Relaxed structures from a DFT study of one Rh atom on free-standing monolayer 1T-HfS2 with two S vacancies, one in each face and as close as they can be

They can include metastable forms and reference structures, such as a clean host or a free molecule. Learned potentials proposed many of the starting structures, and made any amorphous part.

A slab (Hf16RhS30, net moment 3 μB), relaxed in r2SCAN+rVV10:
47
Lattice="14.5334 0 0 -7.2667 12.5863 0 0 0 17" pbc="T T F"
S 2.748 5.778 6.944
S -0.891 12.081 6.943
S 0.849 2.626 6.959
S 4.543 2.625 7.019
S 8.196 2.612 7.047
S -0.923 5.758 6.957
S 6.357 5.796 7.047
S 9.963 5.755 6.966
S -2.744 8.911 6.957
S 0.925 8.927 6.983
S -4.571 12.012 6.96
S 11.857 2.578 7.073
S 4.543 9.018 7.114
S 8.159 8.984 7.073
S 2.812 12.016 7.115
Hf 2.605 1.506 8.427
Hf 6.324 1.591 8.447
Hf 4.539 4.685 8.447
Hf 11.774 4.745 8.396
Hf 0.944 4.76 8.376
Hf 2.695 7.803 8.428
Hf 9.994 7.827 8.397
Hf -0.922 7.861 8.358
Hf -2.674 11.026 8.375
Hf 0.837 11.022 8.428
Hf 10.001 1.574 8.481
Hf 8.163 4.715 8.488
Hf 6.361 7.878 8.48
Hf -0.814 1.776 8.623
Hf -6.137 10.997 8.623
Hf 4.279 10.864 8.775
S 4.514 0.495 9.849
S 2.684 3.665 9.85
S -2.715 6.826 9.846
S 0.875 6.81 9.839
S -0.934 9.943 9.839
S 8.157 0.512 9.89
S 11.905 0.498 9.867
S 6.346 3.666 9.911
S 10.005 3.684 9.896
S 4.52 6.812 9.889
S 8.191 6.827 9.896
S 6.382 10.065 9.867
Rh 0.889 0.517 10.005
S -0.884 3.773 9.951
S -4.443 9.938 9.952
S 2.558 9.87 10.057

A slab (Hf16RhS30, net moment 3 μB), relaxed in r2SCAN+rVV10:
47
Lattice="14.5334 0 0 -7.2667 12.5863 0 0 0 17" pbc="T T F"
S 1.033 2.814 6.746
S 11.653 2.814 6.722
S 4.667 2.67 6.879
S 2.82 5.834 6.931
S -0.946 5.896 6.915
S 8.178 2.613 6.996
S 0.912 8.904 6.988
S -1.014 12.02 7.014
S 2.827 11.953 7.014
S 6.407 5.765 7.13
S 9.898 5.848 7.052
S 4.661 8.846 7.13
S -2.866 8.96 7.12
S 8.113 8.902 7.358
S -5.203 12.095 7.424
Rh 6.845 12.292 7.902
Hf -0.955 2.151 7.987
Hf 2.867 1.769 8.156
Hf 10.03 1.572 8.276
Hf 0.943 4.879 8.31
Hf -2.762 4.871 8.389
Hf -0.937 7.905 8.422
Hf 0.89 11.018 8.371
Hf 6.405 1.535 8.481
Hf 4.571 4.749 8.489
Hf 2.693 7.837 8.459
Hf 8.211 4.674 8.571
Hf 4.484 10.796 8.582
Hf -2.758 10.984 8.583
Hf 6.337 7.71 8.731
Hf 10.017 7.776 8.686
Hf 8.159 10.573 9.095
S 12.36 0.49 9.405
S 8.28 0.541 9.829
S 4.42 0.633 9.796
S 2.649 3.607 9.776
S 10.106 3.558 9.846
S -0.846 3.737 9.774
S 6.341 3.616 9.938
S 0.875 6.849 9.865
S -0.906 10.022 9.901
S 4.424 6.709 10.026
S -2.622 6.792 9.987
S 2.653 9.953 9.957
S 8.2 6.672 10.116
S 6.166 9.755 10.278
S -4.376 9.88 10.277

A slab (Hf16RhS30, net moment 3 μB), relaxed in r2SCAN+rVV10:
47
Lattice="14.5334 0 0 -7.2667 12.5863 0 0 0 17" pbc="T T F"
S -0.929 5.768 6.949
S -2.738 8.902 6.949
S 0.876 2.598 6.96
S 4.561 2.636 6.981
S 11.695 2.622 6.969
S 9.944 5.744 6.951
S 2.752 5.803 6.996
S 8.116 8.821 6.969
S 0.944 8.938 7.021
S -4.581 12.049 6.96
S -0.868 12.072 6.996
S 8.156 2.606 7.056
S 6.333 5.764 7.056
S 4.563 9.03 7.143
S 2.833 12.027 7.142
Hf 2.809 1.624 8.279
Hf -0.979 1.81 8.37
Hf 0.905 4.767 8.388
Hf 11.75 4.769 8.408
Hf 10.003 7.795 8.408
Hf -0.909 7.868 8.37
Hf -6.19 10.837 8.37
Hf -2.688 10.99 8.388
Hf 6.394 1.567 8.492
Hf 10.005 1.577 8.535
Hf 8.149 4.707 8.48
Hf 4.552 4.758 8.492
Hf 2.723 7.862 8.476
Hf 6.366 7.88 8.535
Hf 0.902 11.017 8.476
Hf 4.473 10.976 8.758
Rh 6.692 12.257 9.601
S 4.443 0.515 9.822
S 2.665 3.594 9.822
S -2.705 6.831 9.847
S 8.127 0.506 9.94
S -0.906 3.718 9.878
S 6.338 3.662 9.93
S 9.997 3.721 9.905
S 0.88 6.811 9.859
S 4.5 6.788 9.94
S 8.219 6.801 9.905
S -4.502 9.946 9.878
S -0.93 9.946 9.859
S 11.754 0.658 10.01
S 6.444 9.854 10.01
S 2.668 9.934 10.052

A slab (Hf16RhS30, net moment 3 μB), relaxed in r2SCAN+rVV10:
47
Lattice="14.5334 0 0 -7.2667 12.5863 0 0 0 17" pbc="T T F"
S 0.933 2.748 6.782
S 11.467 2.824 6.766
S 4.546 2.627 7.007
S 7.952 2.698 6.973
S -0.973 5.862 7.02
S 2.741 5.822 7.072
S 6.279 5.766 7.145
S 9.816 5.865 7.072
S -4.551 11.857 7.098
S -0.898 12.037 7.14
S -2.789 8.889 7.151
S 0.918 8.944 7.159
S 4.546 8.884 7.204
S 8.08 8.91 7.24
S 2.936 12.061 7.348
Rh 0.716 0.346 7.507
Hf -1.103 2.221 7.978
Hf 9.697 1.759 8.262
Hf 2.809 1.616 8.362
Hf 0.88 4.833 8.432
Hf 11.665 4.902 8.452
Hf -0.951 7.884 8.541
Hf -2.769 10.999 8.547
Hf 6.274 1.564 8.596
Hf 4.488 4.707 8.582
Hf 8.077 4.773 8.597
Hf 2.642 7.782 8.63
Hf 9.981 7.817 8.642
Hf 0.856 11.007 8.607
Hf 6.317 7.737 8.717
Hf 4.468 10.688 8.762
Hf 8.178 10.724 8.826
S 13.457 0.01 8.953
S -1.002 3.694 9.836
S 8.199 0.614 9.934
S 2.57 3.564 9.879
S 9.979 3.593 9.882
S 4.412 0.549 9.964
S 6.284 3.649 10.023
S -2.73 6.813 10.047
S 0.83 6.765 10.023
S -0.919 9.977 10.029
S 4.441 6.707 10.096
S 8.162 6.731 10.125
S 6.306 9.734 10.234
S -4.476 9.931 10.155
S 2.664 9.921 10.154

A slab (Hf16S30), relaxed in r2SCAN+rVV10:
46
Lattice="14.5334 0 0 -7.2667 12.5863 0 0 0 17" pbc="T T F"
S 4.642 2.659 6.952
S -0.932 5.724 7.02
S 2.753 5.747 7.02
S -2.757 8.886 7.019
S 0.915 8.898 7.017
S -0.895 12.066 7.02
S 0.858 2.519 7.056
S 8.209 2.607 7.108
S 11.806 2.557 7.064
S 9.965 5.732 7.051
S 6.379 5.774 7.108
S 8.136 8.915 7.064
S -4.637 12.039 7.055
S 4.562 8.977 7.158
S 2.807 12.018 7.158
Hf 2.892 1.649 8.246
Hf 0.911 4.706 8.432
Hf -0.915 7.842 8.428
Hf -2.717 10.991 8.431
Hf 6.411 1.556 8.528
Hf 13.543 1.675 8.501
Hf 4.571 4.743 8.529
Hf 11.779 4.748 8.5
Hf 2.687 7.805 8.472
Hf 10.018 7.796 8.5
Hf 8.24 10.861 8.5
Hf 0.854 10.98 8.472
Hf 9.975 1.55 8.574
Hf 8.18 4.702 8.575
Hf 6.348 7.833 8.572
Hf 4.378 10.897 8.761
S 4.462 0.529 9.848
S 2.707 3.568 9.848
S -0.875 3.626 9.937
S -2.699 6.812 9.947
S 0.882 6.769 9.893
S -0.946 9.935 9.892
S -4.547 9.985 9.936
S 8.157 0.477 9.984
S 11.896 0.509 9.959
S 6.351 3.646 9.976
S 10.02 3.661 9.982
S 4.51 6.795 9.983
S 8.199 6.816 9.982
S 2.625 9.886 10.048
S 6.408 10.017 9.958
